Relaxed point defects in YVO3 (Pnma)

Each is one defect in a periodic cell, named by the atoms that it adds and removes. Nearby atoms may have rearranged, and its site needn't be the most stable one. Unless it was free, the lattice is the bulk crystal's, which may come from another functional.

One V vacancy (O48V15Y16, net moment 27 μB), relaxed in r2SCAN+U:
79
Lattice="0 0 10.5455 -5.6827 7.5336 5.2728 0 -15.0671 -21.091" pbc="T T T"
O -1.062 -11.707 -16.808
O -4.458 -7.976 -14.958
O -1.816 -10.851 -14.169
O -0.237 -13.197 -13.829
Y -3.338 -9.263 -13.335
V -0.01 -11.332 -13.191
O -3.725 -7.137 -12.048
O -1.067 -11.744 -11.562
O -2.598 -9.414 -11.174
Y -5.294 -5.745 -10.784
V -2.817 -7.538 -10.552
Y -0.397 -9.43 -10.478
O -3.082 -5.66 -9.935
O -4.518 -7.991 -9.588
O -1.754 -10.818 -8.982
O -1.76 -7.943 -8.984
O -0.212 -13.085 -8.448
Y -3.261 -9.444 -8.011
V -0.017 -11.276 -7.913
V -5.675 -7.52 -7.911
Y -2.465 -5.637 -7.796
O -5.469 -1.893 -7.355
O -3.952 -7.12 -6.991
O -3.913 -4.166 -6.899
O -1.11 -7.098 -6.327
O -1.096 -4.218 -6.321
O -2.571 -9.429 -5.896
V -2.839 -7.538 -5.317
V -2.853 -3.768 -5.281
Y -5.301 -5.708 -5.228
Y -0.409 -9.455 -5.143
O -3.045 -5.648 -4.718
O -4.596 -3.312 -4.238
O -4.59 -0.411 -4.221
O -1.764 -3.363 -3.663
O -1.701 -7.918 -3.625
O -0.218 -5.647 -3.189
Y -3.231 -1.913 -2.726
Y -2.412 -5.624 -2.562
V -5.68 0.003 -2.634
O -5.424 -1.844 -2.013
O -3.906 -4.196 -1.601
O -3.909 0.407 -1.563
O -1.084 -4.198 -1.029
O -1.092 -7.114 -0.929
O -2.583 -1.884 -0.594
Y -5.294 1.887 -0.068
V -2.836 -3.774 0.001
V -2.864 0.001 0.011
Y -0.384 -1.792 0.17
O -3.096 1.874 0.607
O -4.588 -0.415 0.931
O -4.574 -3.325 1.046
O -1.947 -0.414 1.496
O -1.712 -3.345 1.637
O -0.212 -5.615 2.072
Y -3.282 -1.911 2.555
V -5.678 0 2.64
V -5.669 3.782 2.647
V -0.005 -3.744 2.656
Y -2.306 1.738 2.771
O -5.449 5.66 3.25
O -3.977 0.379 3.624
O -3.874 3.317 3.641
O -1.228 0.418 4.424
O -2.646 -1.891 4.709
Y -5.265 1.912 5.151
Y -0.43 -1.832 5.344
V -2.853 0.002 5.315
V -2.842 3.764 5.28
O -3.116 1.896 5.909
O -4.639 4.186 6.302
O -1.728 -0.44 6.984
Y -2.417 1.908 8.019
O -5.473 5.456 8.499
O -3.992 3.275 8.946
O -1.156 0.448 9.589
V -2.847 3.767 10.543
O -4.629 4.195 11.554
